Relaxed surfaces of UPbPt6 (P4/mmm)

Miller indices refer to the conventional cell with roughly a = 5.8 Å, c = 4.1 Å. A slab's termination, or an adsorbate's site, needn't be the most stable one. Unless it was free, the lattice is the bulk crystal's, which may come from another functional.

A (100) slab with H added as an adsorbate (1 H, 4 Pb, 24 Pt and 4 U atoms, net moment 4 μB), relaxed in RPBE with the first 22 atoms held:
33
Lattice="5.9143 0 0 0 8.36 0 0 0 27.2487" pbc="T T F"
Pb 2.957 0 6.359
Pt 0 0 6.777
Pt 1.466 2.026 8.062
Pt 4.448 2.026 8.062
Pt 1.466 6.334 8.062
Pt 4.448 6.334 8.062
Pt 2.957 4.18 9.139
U 0 4.18 9.2
U 0 0 9.487
Pt 2.957 0 9.691
Pt 1.401 2.134 10.86
Pt 4.513 2.134 10.86
Pt 1.401 6.226 10.86
Pt 4.513 6.226 10.86
Pb 2.957 4.18 12.223
Pt 0 4.18 12.333
Pt 0 0 12.415
Pb 2.957 0 12.525
Pt 1.401 2.046 13.889
Pt 4.513 2.046 13.889
Pt 1.401 6.314 13.889
Pt 4.513 6.314 13.889
Pt 2.969 4.183 15.066
U 5.909 4.165 15.251
U 0.01 0.008 15.558
Pt 2.951 8.342 15.624
Pt 4.442 2.101 16.726
Pt 1.547 2.207 16.663
Pt 1.44 6.161 16.687
Pt 4.436 6.178 16.676
Pt 5.847 4.126 17.982
H 5.06 2.533 18.334
Pb 2.811 4.483 18.611

A (100) slab with H added as an adsorbate (1 H, 4 Pb, 24 Pt and 4 U atoms, net moment 4.2 μB), relaxed in RPBE with the first 22 atoms held:
33
Lattice="5.9143 0 0 0 8.36 0 0 0 27.2487" pbc="T T F"
Pb 2.957 0 6.359
Pt 0 0 6.777
Pt 1.466 2.026 8.062
Pt 4.448 2.026 8.062
Pt 1.466 6.334 8.062
Pt 4.448 6.334 8.062
Pt 2.957 4.18 9.139
U 0 4.18 9.2
U 0 0 9.487
Pt 2.957 0 9.691
Pt 1.401 2.134 10.86
Pt 4.513 2.134 10.86
Pt 1.401 6.226 10.86
Pt 4.513 6.226 10.86
Pb 2.957 4.18 12.223
Pt 0 4.18 12.333
Pt 0 0 12.415
Pb 2.957 0 12.525
Pt 1.401 2.046 13.889
Pt 4.513 2.046 13.889
Pt 1.401 6.314 13.889
Pt 4.513 6.314 13.889
Pt 2.978 4.152 15.083
U 0.001 4.165 15.257
Pt 2.901 8.313 15.591
U 5.875 8.357 15.557
Pt 1.438 2.134 16.674
Pt 4.303 2.075 16.744
Pt 1.44 6.179 16.684
Pt 4.405 6.177 16.674
Pt 5.883 4.167 17.936
H 4.517 1.536 18.221
Pb 2.914 4.296 18.481

A (100) slab with H added as an adsorbate (1 H, 4 Pb, 24 Pt and 4 U atoms, net moment 4.3 μB), relaxed in RPBE with the first 22 atoms held:
33
Lattice="5.9143 0 0 0 8.36 0 0 0 27.2487" pbc="T T F"
Pb 2.957 0 6.359
Pt 0 0 6.777
Pt 1.466 2.026 8.062
Pt 4.448 2.026 8.062
Pt 1.466 6.334 8.062
Pt 4.448 6.334 8.062
Pt 2.957 4.18 9.139
U 0 4.18 9.2
U 0 0 9.487
Pt 2.957 0 9.691
Pt 1.401 2.134 10.86
Pt 4.513 2.134 10.86
Pt 1.401 6.226 10.86
Pt 4.513 6.226 10.86
Pb 2.957 4.18 12.223
Pt 0 4.18 12.333
Pt 0 0 12.415
Pb 2.957 0 12.525
Pt 1.401 2.046 13.889
Pt 4.513 2.046 13.889
Pt 1.401 6.314 13.889
Pt 4.513 6.314 13.889
Pt 2.957 4.158 15.097
U 0 4.191 15.272
U 0 0 15.501
Pt 2.957 0.052 15.639
Pt 1.496 6.25 16.672
Pt 4.418 6.25 16.672
Pt 1.506 2.201 16.764
Pt 4.409 2.201 16.764
H 0 1.611 17.57
Pt 0 4.319 17.964
Pb 2.957 4.301 18.478

A (100) slab (4 Pb, 24 Pt and 4 U atoms, net moment 4.1 μB), relaxed in RPBE with the first 22 atoms held:
32
Lattice="5.9143 0 0 0 8.36 0 0 0 27.2487" pbc="T T F"
Pb 2.957 0 6.359
Pt 0 0 6.777
Pt 1.466 2.026 8.062
Pt 4.448 2.026 8.062
Pt 1.466 6.334 8.062
Pt 4.448 6.334 8.062
Pt 2.957 4.18 9.139
U 0 4.18 9.2
U 0 0 9.487
Pt 2.957 0 9.691
Pt 1.401 2.134 10.86
Pt 4.513 2.134 10.86
Pt 1.401 6.226 10.86
Pt 4.513 6.226 10.86
Pb 2.957 4.18 12.223
Pt 0 4.18 12.333
Pt 0 0 12.415
Pb 2.957 0 12.525
Pt 1.401 2.046 13.889
Pt 4.513 2.046 13.889
Pt 1.401 6.314 13.889
Pt 4.513 6.314 13.889
Pt 2.957 4.18 15.053
U 5.914 4.178 15.261
U -0.001 0 15.548
Pt 2.955 8.356 15.632
Pt 1.471 2.156 16.683
Pt 4.444 2.151 16.683
Pt 1.464 6.2 16.683
Pt 4.447 6.202 16.683
Pt 5.905 4.173 17.967
Pb 2.948 4.187 18.409

A (100) slab with S added as an adsorbate (4 Pb, 24 Pt, 1 S and 4 U atoms, net moment 3.6 μB), relaxed in RPBE with the first 22 atoms held:
33
Lattice="5.9143 0 0 0 8.36 0 0 0 27.2487" pbc="T T F"
Pb 2.957 0 6.359
Pt 0 0 6.777
Pt 1.466 2.026 8.062
Pt 4.448 2.026 8.062
Pt 1.466 6.334 8.062
Pt 4.448 6.334 8.062
Pt 2.957 4.18 9.139
U 0 4.18 9.2
U 0 0 9.487
Pt 2.957 0 9.691
Pt 1.401 2.134 10.86
Pt 4.513 2.134 10.86
Pt 1.401 6.226 10.86
Pt 4.513 6.226 10.86
Pb 2.957 4.18 12.223
Pt 0 4.18 12.333
Pt 0 0 12.415
Pb 2.957 0 12.525
Pt 1.401 2.046 13.889
Pt 4.513 2.046 13.889
Pt 1.401 6.314 13.889
Pt 4.513 6.314 13.889
Pt 2.957 4.145 15.156
U 0 4.209 15.259
Pt 2.957 0.056 15.533
U 0 0.004 15.605
Pt 1.533 6.261 16.646
Pt 4.381 6.261 16.646
Pt 1.582 2.278 16.739
Pt 4.333 2.278 16.739
Pt 0 4.386 17.92
S 0 1.065 18.023
Pb 2.957 4.425 18.598

A (100) slab with S added as an adsorbate (4 Pb, 24 Pt, 1 S and 4 U atoms, net moment 4.6 μB), relaxed in RPBE with the first 22 atoms held:
33
Lattice="5.9143 0 0 0 8.36 0 0 0 27.2487" pbc="T T F"
Pb 2.957 0 6.359
Pt 0 0 6.777
Pt 1.466 2.026 8.062
Pt 4.448 2.026 8.062
Pt 1.466 6.334 8.062
Pt 4.448 6.334 8.062
Pt 2.957 4.18 9.139
U 0 4.18 9.2
U 0 0 9.487
Pt 2.957 0 9.691
Pt 1.401 2.134 10.86
Pt 4.513 2.134 10.86
Pt 1.401 6.226 10.86
Pt 4.513 6.226 10.86
Pb 2.957 4.18 12.223
Pt 0 4.18 12.333
Pt 0 0 12.415
Pb 2.957 0 12.525
Pt 1.401 2.046 13.889
Pt 4.513 2.046 13.889
Pt 1.401 6.314 13.889
Pt 4.513 6.314 13.889
Pt 2.959 4.142 15.096
U 0.001 4.171 15.269
U 0.001 0.019 15.581
Pt 2.956 8.312 15.557
Pt 1.614 2.175 16.723
Pt 4.311 2.161 16.723
Pt 1.481 6.187 16.676
Pt 4.433 6.186 16.675
Pt 5.913 4.247 18.005
S 0.007 1.887 18.401
Pb 2.957 4.792 18.781
